Relaxed structures from a DFT study of one Kr atom in amorphous SiO2 of ordinary density, built by bond switching

They can include metastable forms, forms that only their symmetry keeps from distorting, and reference structures, such as a clean host or a free molecule. Many lattices were held, and may come from another functional. Learned potentials proposed many of the starting structures, and made any amorphous part.

A cell of the film with one added Kr (1 Kr, 72 O and 36 Si atoms), relaxed in r2SCAN+rVV10:
109
Lattice="11.4736 -0.0579 0.1384 -0.0578 11.8644 0.1829 0.1383 0.1832 11.6445" pbc="T T T"
O 4.327 7.324 0.322
O 5.988 10.315 0.278
O 9.349 9.667 0.515
Kr 1.497 5.232 0.616
Si 4.936 3.15 0.726
O 9.509 4.329 0.746
O 6.513 2.842 0.787
Si 0.626 1.031 0.885
O 11.317 2.373 0.917
O 11.028 11.599 0.97
O 8.803 1.797 1.071
O 4.778 4.627 1.381
Si 9.914 2.929 1.468
O 4.107 2.054 1.598
O 2.167 8.318 1.59
Si 3.718 7.885 1.695
Si 10.236 10.373 1.656
Si 5.712 10.227 1.863
O 4.513 9.205 2.153
O 11.269 9.268 2.218
O 1.277 0.825 2.331
O 5.371 11.708 2.372
Si 1.202 8.931 2.739
O 6.973 9.666 2.686
Si 4.62 1.082 2.799
Si 4.867 5.416 2.803
O 3.867 6.678 2.772
O 9.271 10.878 2.87
O 10.132 3.204 3.031
O 6.357 6.004 3.181
O 1.9 10.25 3.366
O 3.41 0.539 3.721
O 5.637 1.942 3.703
O 8.918 5.422 3.718
Si 8.174 9.988 3.687
Si 1.86 11.828 3.714
O 1.018 7.783 3.853
O 4.473 4.35 3.977
Si 10.109 4.392 4.11
O 8.897 8.595 4.136
O 11.472 5.271 4.198
Si 7.42 5.482 4.296
Si 5.512 3.266 4.612
O 6.965 3.967 4.666
O 1.043 0.183 4.867
Si 0.412 6.682 4.851
O 7.648 10.659 5.088
O 10.832 9.919 5.278
O 9.847 3.639 5.507
Si 9.813 8.66 5.482
O 9.997 0.536 5.663
O 7.471 6.301 5.709
O 10.568 7.265 5.713
O 1.445 6.336 6.026
Si 11.194 11.354 5.958
O 5.056 2.803 6.084
O 7.437 1.754 6.357
Si 8.848 1.013 6.73
O 8.854 9.012 6.744
Si 7.767 10.209 6.672
O 5.332 0.286 6.826
Si 5.928 1.774 6.978
Si 9.793 3.638 7.112
Si 7.483 5.774 7.249
O 3.657 6.334 7.346
O 6.354 9.778 7.318
O 0.121 11.071 7.34
O 8.601 4.639 7.549
Si 2.073 6.651 7.468
O 11.242 4.083 7.646
O 6.023 5.167 7.57
O 8.308 11.47 7.557
O 9.553 2.126 7.671
O 3.795 10.177 7.732
O 1.966 8.221 7.845
Si 5.253 10.825 7.921
Si 4.605 5.434 8.277
O 7.75 6.992 8.259
O 5.753 2.213 8.544
O 3.866 4.031 8.503
O 1.374 5.786 8.658
Si 2.834 9.3 8.686
Si 0.379 4.537 8.949
Si 0.413 11.104 8.922
O 0.665 0.798 9.108
O 3.213 1.643 9.197
Si 4.402 2.737 9.295
O 1.75 10.291 9.357
O 5.606 11.215 9.462
O 1.17 3.304 9.636
O 4.787 6.135 9.724
O 3.846 8.603 9.742
Si 1.716 1.787 9.816
Si 7.868 7.279 9.842
O 10.652 10.393 9.843
O 10.574 4.908 9.989
O 9.117 8.259 10.104
O 8.056 10.623 10.118
O 6.476 7.976 10.333
Si 4.898 7.582 10.429
O 8.443 3.265 10.471
O 8.175 5.891 10.628
Si 9.353 9.788 10.552
Si 6.709 11.301 10.648
O 4.633 3.193 10.827
Si 9.212 4.671 10.829
O 7.15 0.952 10.905
O 1.868 1.317 11.361
Si 7.792 2.259 11.591

A cell of the film with one added Kr (1 Kr, 72 O and 36 Si atoms), relaxed in r2SCAN+rVV10:
109
Lattice="11.4736 -0.0579 0.1384 -0.0578 11.8644 0.1829 0.1383 0.1832 11.6445" pbc="T T T"
O 4.292 7.286 0.329
O 5.973 10.326 0.294
O 9.379 9.667 0.529
Si 4.942 3.133 0.73
O 9.54 4.344 0.691
O 6.529 2.871 0.817
Si 0.638 1.051 0.888
O 11.365 2.415 0.933
O 8.834 1.817 1.026
O 11.004 11.652 0.957
Si 9.937 2.956 1.434
O 4.731 4.604 1.38
O 4.13 2.017 1.591
O 2.197 8.358 1.636
Si 3.724 7.86 1.716
Si 10.25 10.411 1.662
Si 5.727 10.205 1.882
O 4.572 9.14 2.18
O 11.316 9.352 2.24
O 1.287 0.804 2.328
O 5.35 11.663 2.426
O 7.013 9.667 2.676
Si 4.63 1.071 2.816
Si 4.835 5.385 2.806
O 3.826 6.64 2.781
Si 1.228 8.972 2.776
O 9.283 10.904 2.88
O 10.106 3.233 3.001
O 6.322 5.985 3.176
O 1.947 10.264 3.431
O 5.664 1.935 3.698
O 8.888 5.439 3.713
Si 8.198 9.997 3.692
Si 1.871 11.85 3.74
O 3.409 0.588 3.755
O 1.002 7.805 3.861
O 4.456 4.316 3.979
Si 10.085 4.41 4.091
O 8.926 8.605 4.138
O 11.447 5.29 4.181
Si 7.392 5.487 4.296
Si 5.509 3.25 4.617
O 6.95 3.974 4.687
Si 0.408 6.686 4.845
O 1.034 0.216 4.877
O 7.654 10.654 5.095
O 10.847 9.928 5.283
O 9.826 3.639 5.479
Si 9.831 8.667 5.49
O 9.988 0.539 5.664
O 7.441 6.317 5.703
O 10.579 7.27 5.732
O 1.464 6.323 5.994
Si 11.192 11.367 5.962
O 5.04 2.776 6.081
O 7.422 1.735 6.336
Si 8.836 1.013 6.726
O 8.868 9.017 6.749
Si 7.773 10.206 6.679
O 5.323 0.262 6.829
Si 5.919 1.75 6.972
Si 9.793 3.643 7.084
Si 7.48 5.785 7.242
O 3.672 6.307 7.326
O 6.365 9.767 7.331
O 0.116 11.08 7.342
Si 2.088 6.625 7.44
O 8.632 4.679 7.529
O 11.269 4.036 7.589
O 6.039 5.141 7.58
O 8.307 11.47 7.565
O 9.523 2.141 7.661
O 3.804 10.145 7.74
O 1.974 8.191 7.838
Si 5.256 10.805 7.932
Si 4.614 5.414 8.273
O 7.715 7.012 8.25
O 5.763 2.193 8.537
O 3.878 4.011 8.505
O 1.384 5.742 8.61
Si 2.828 9.275 8.685
Si 0.387 4.497 8.899
Si 0.411 11.1 8.922
O 0.675 0.79 9.114
O 3.226 1.625 9.2
Si 4.418 2.718 9.295
O 1.743 10.273 9.343
O 5.605 11.206 9.472
O 1.183 3.293 9.629
O 4.779 6.124 9.717
Si 1.731 1.777 9.816
Si 7.845 7.298 9.832
O 3.822 8.586 9.76
O 10.647 10.401 9.844
O 10.553 4.848 9.904
O 9.068 8.306 10.086
O 8.067 10.687 10.162
Si 4.875 7.562 10.44
O 6.45 7.97 10.35
O 8.4 3.282 10.45
O 8.194 5.911 10.6
Si 9.348 9.815 10.567
Si 6.692 11.322 10.669
O 4.66 3.168 10.826
Si 9.209 4.671 10.782
O 7.098 0.981 10.932
Kr 0.428 7.386 11.228
O 1.882 1.317 11.364
Si 7.782 2.281 11.589

A cell of the film with one added Kr (1 Kr, 72 O and 36 Si atoms), relaxed in r2SCAN+rVV10:
109
Lattice="11.4736 -0.0579 0.1384 -0.0578 11.8644 0.1829 0.1383 0.1832 11.6445" pbc="T T T"
O 4.234 7.231 0.269
O 6.053 10.332 0.3
O 9.337 9.682 0.505
Si 4.956 3.125 0.72
O 6.541 2.858 0.789
O 9.537 4.364 0.758
Si 0.614 1.048 0.891
O 11.356 2.42 0.925
O 10.973 11.643 1.013
O 8.839 1.828 1.082
O 4.763 4.595 1.374
Si 9.946 2.965 1.476
O 4.14 2.008 1.577
Si 3.66 7.831 1.638
O 2.108 8.27 1.573
Si 10.195 10.39 1.669
Si 5.697 10.183 1.861
O 4.477 9.161 2.025
O 11.242 9.297 2.229
O 1.282 0.844 2.329
O 5.349 11.647 2.411
O 3.822 6.635 2.724
Si 1.181 8.939 2.726
O 6.912 9.592 2.734
Si 4.627 1.055 2.802
Si 4.846 5.393 2.791
O 9.195 10.855 2.871
O 10.147 3.223 3.043
O 6.326 6.001 3.183
O 1.915 10.258 3.312
O 3.406 0.547 3.728
O 5.648 1.925 3.693
O 8.901 5.431 3.705
Si 8.125 9.953 3.712
Si 1.862 11.828 3.699
O 1.005 7.824 3.876
O 4.461 4.326 3.968
Si 10.106 4.421 4.11
O 11.463 5.308 4.184
O 8.873 8.575 4.163
Si 7.404 5.484 4.29
Si 5.511 3.252 4.599
O 6.958 3.965 4.653
O 1.047 0.157 4.856
Si 0.406 6.704 4.856
O 7.614 10.632 5.118
Kr 4.595 8.495 5.165
O 10.806 9.923 5.272
O 9.855 3.679 5.515
Si 9.799 8.659 5.5
O 10.012 0.553 5.654
O 7.472 6.297 5.707
O 10.565 7.272 5.736
O 1.443 6.338 6.021
Si 11.191 11.35 5.951
O 5.059 2.787 6.072
O 7.456 1.773 6.345
Si 8.866 1.032 6.721
Si 7.768 10.216 6.709
O 5.373 0.283 6.831
O 8.853 9.015 6.773
Si 5.948 1.779 6.97
Si 9.811 3.661 7.119
Si 7.482 5.77 7.248
O 3.662 6.288 7.313
O 0.121 11.057 7.331
O 6.383 9.797 7.422
O 6.033 5.119 7.534
Si 2.091 6.645 7.455
O 8.627 4.668 7.568
O 8.332 11.492 7.554
O 9.567 2.145 7.665
O 11.261 4.091 7.658
O 2.014 8.222 7.815
O 3.798 10.237 7.776
Si 5.267 10.855 7.971
Si 4.618 5.398 8.243
O 7.693 6.992 8.269
O 5.772 2.213 8.537
O 3.871 4.005 8.496
O 1.401 5.794 8.66
Si 2.845 9.307 8.683
Si 0.415 11.1 8.912
Si 0.407 4.544 8.959
O 0.681 0.798 9.078
O 3.226 1.625 9.208
Si 4.417 2.719 9.293
O 1.735 10.266 9.358
O 5.598 11.27 9.509
O 1.193 3.306 9.647
O 4.821 6.123 9.671
O 3.866 8.598 9.719
Si 1.723 1.779 9.812
Si 7.857 7.285 9.848
O 10.65 10.409 9.843
O 10.614 4.93 10.007
O 9.103 8.277 10.084
O 8.058 10.641 10.094
Si 4.891 7.552 10.408
O 6.469 7.962 10.382
O 8.484 3.285 10.481
Si 9.348 9.802 10.541
O 8.201 5.905 10.629
Si 6.733 11.329 10.665
O 4.658 3.174 10.82
Si 9.247 4.696 10.838
O 7.195 0.974 10.918
O 1.843 1.286 11.353
Si 7.83 2.283 11.6

A cell of the film with one added Kr (1 Kr, 72 O and 36 Si atoms), relaxed in r2SCAN+rVV10:
109
Lattice="11.4736 -0.0579 0.1384 -0.0578 11.8644 0.1829 0.1383 0.1832 11.6445" pbc="T T T"
O 4.319 7.314 0.296
O 6.023 10.348 0.262
O 9.353 9.704 0.49
Si 4.963 3.172 0.722
O 6.541 2.866 0.786
O 9.517 4.369 0.805
Si 0.632 1.068 0.882
O 11.35 2.429 0.932
O 11.012 11.649 0.983
O 8.836 1.827 1.091
O 4.799 4.651 1.37
Si 9.941 2.961 1.499
O 4.134 2.077 1.595
O 2.148 8.263 1.568
Si 10.231 10.401 1.644
Si 3.715 7.886 1.666
Si 5.711 10.242 1.838
O 4.487 9.236 2.082
O 11.269 9.292 2.19
O 1.3 0.849 2.319
O 5.391 11.724 2.356
Si 1.2 8.931 2.703
O 6.947 9.655 2.684
Si 4.64 1.094 2.79
Si 4.909 5.443 2.79
O 3.906 6.704 2.763
O 9.251 10.878 2.856
O 10.16 3.207 3.067
O 6.401 6.03 3.164
O 1.935 10.25 3.283
O 3.431 0.531 3.7
O 5.653 1.946 3.706
O 8.965 5.452 3.711
Si 8.157 9.988 3.674
Si 1.884 11.816 3.675
O 1.006 7.824 3.856
O 4.528 4.376 3.965
Si 10.145 4.417 4.125
O 0.036 5.352 4.054
O 8.878 8.595 4.123
Si 7.463 5.502 4.279
Si 5.563 3.286 4.593
O 7.023 3.974 4.618
O 1.064 0.118 4.829
Si 0.411 6.713 4.849
O 7.643 10.669 5.076
O 10.809 9.912 5.278
O 9.882 3.695 5.537
Si 9.789 8.655 5.472
O 10.036 0.555 5.647
Kr 1.968 3.021 5.71
O 7.503 6.306 5.702
O 10.546 7.263 5.699
Si 11.208 11.342 5.942
O 1.43 6.394 6.042
O 5.13 2.856 6.08
O 7.482 1.776 6.358
Si 8.89 1.026 6.719
O 8.828 9.006 6.732
Si 7.768 10.226 6.661
O 5.356 0.334 6.819
Si 5.973 1.813 6.978
Si 9.793 3.664 7.139
Si 7.486 5.785 7.244
O 3.652 6.357 7.323
O 6.355 9.819 7.323
O 0.147 11.079 7.326
O 6.014 5.2 7.531
Si 2.077 6.694 7.475
O 8.345 11.479 7.533
O 8.567 4.624 7.567
O 9.596 2.134 7.668
O 11.2 4.161 7.719
O 3.802 10.239 7.735
O 1.991 8.264 7.857
Si 5.265 10.877 7.921
Si 4.607 5.463 8.252
O 7.756 6.993 8.267
O 5.782 2.252 8.543
O 3.881 4.058 8.499
O 1.396 5.83 8.676
Si 2.855 9.349 8.691
Si 0.433 11.142 8.908
Si 0.394 4.594 8.997
O 0.686 0.843 9.071
O 3.233 1.676 9.198
Si 4.426 2.768 9.291
O 1.767 10.334 9.365
O 5.624 11.276 9.459
O 1.194 3.347 9.652
O 4.806 6.177 9.688
O 3.881 8.656 9.736
Si 1.731 1.822 9.805
Si 7.888 7.303 9.844
O 10.669 10.44 9.831
O 10.63 4.98 10.082
O 9.137 8.294 10.076
O 8.069 10.651 10.084
O 6.498 8.001 10.341
Si 4.917 7.611 10.413
O 8.499 3.309 10.498
Si 9.368 9.823 10.527
Si 6.738 11.342 10.636
O 8.205 5.933 10.657
O 4.66 3.219 10.823
O 7.203 0.986 10.901
Si 9.248 4.722 10.881
O 1.861 1.331 11.345
Si 7.834 2.291 11.601

A cell of the film with one added Kr (1 Kr, 72 O and 36 Si atoms), relaxed in r2SCAN+rVV10:
109
Lattice="11.4736 -0.0579 0.1384 -0.0578 11.8644 0.1829 0.1383 0.1832 11.6445" pbc="T T T"
O 4.231 7.207 0.27
O 6.039 10.31 0.302
O 9.333 9.651 0.507
Si 4.948 3.097 0.723
O 6.534 2.837 0.791
O 9.53 4.336 0.757
Si 0.609 1.019 0.893
O 11.349 2.391 0.929
O 10.968 11.615 1.012
O 8.832 1.801 1.08
O 4.749 4.565 1.38
Si 9.939 2.937 1.476
O 4.137 1.974 1.575
Si 3.654 7.806 1.638
O 2.101 8.246 1.571
Si 10.19 10.363 1.67
Si 5.691 10.157 1.864
O 4.47 9.135 2.027
O 11.237 9.272 2.233
O 1.279 0.81 2.329
O 5.349 11.618 2.425
O 3.812 6.61 2.725
Si 1.177 8.912 2.727
O 6.909 9.562 2.73
Si 4.623 1.028 2.807
Si 4.833 5.367 2.794
O 9.189 10.829 2.871
O 10.137 3.196 3.043
O 6.314 5.976 3.184
O 1.912 10.228 3.318
O 3.401 0.522 3.733
O 5.639 1.906 3.695
O 8.889 5.404 3.705
Si 8.119 9.926 3.71
Si 1.859 11.799 3.703
O 1.001 7.795 3.874
O 4.448 4.304 3.975
Si 10.095 4.395 4.109
O 11.451 5.282 4.182
O 8.867 8.549 4.163
Si 7.393 5.461 4.291
Si 5.499 3.229 4.604
O 6.946 3.944 4.661
O 1.04 0.132 4.857
Si 0.399 6.677 4.855
O 7.606 10.605 5.116
Kr 4.514 8.528 5.158
O 10.799 9.898 5.271
O 9.845 3.655 5.515
Si 9.792 8.634 5.5
O 10.002 0.528 5.651
O 7.463 6.276 5.707
O 10.559 7.247 5.736
O 1.435 6.308 6.02
Si 11.183 11.326 5.95
O 5.048 2.761 6.077
O 7.447 1.747 6.346
Si 8.857 1.006 6.72
Si 7.76 10.189 6.707
O 5.365 0.257 6.833
O 8.847 8.99 6.771
Si 5.94 1.753 6.973
Si 9.801 3.636 7.119
Si 7.473 5.747 7.247
O 3.653 6.263 7.314
O 0.109 11.035 7.331
O 6.375 9.771 7.419
O 6.023 5.097 7.532
Si 2.082 6.619 7.454
O 8.616 4.642 7.566
O 8.325 11.465 7.553
O 9.559 2.119 7.664
O 11.251 4.066 7.658
O 2.006 8.197 7.812
O 3.79 10.213 7.778
Si 5.26 10.829 7.972
Si 4.609 5.374 8.244
O 7.686 6.967 8.269
O 5.765 2.188 8.539
O 3.865 3.981 8.499
O 1.391 5.769 8.659
Si 2.835 9.281 8.682
Si 0.405 11.077 8.912
Si 0.398 4.519 8.958
O 0.674 0.774 9.079
O 3.219 1.6 9.209
Si 4.41 2.694 9.295
O 1.725 10.24 9.356
O 5.591 11.243 9.511
O 1.186 3.281 9.646
O 4.815 6.099 9.671
O 3.856 8.571 9.719
Si 1.716 1.754 9.812
Si 7.849 7.26 9.848
O 10.641 10.386 9.844
O 10.605 4.902 10.007
O 9.096 8.252 10.082
O 8.051 10.618 10.102
Si 4.884 7.528 10.408
O 6.462 7.94 10.38
O 8.474 3.261 10.48
Si 9.34 9.776 10.543
O 8.194 5.88 10.629
Si 6.724 11.305 10.668
O 4.651 3.148 10.823
Si 9.238 4.67 10.838
O 7.181 0.951 10.921
O 1.837 1.262 11.354
Si 7.821 2.259 11.601
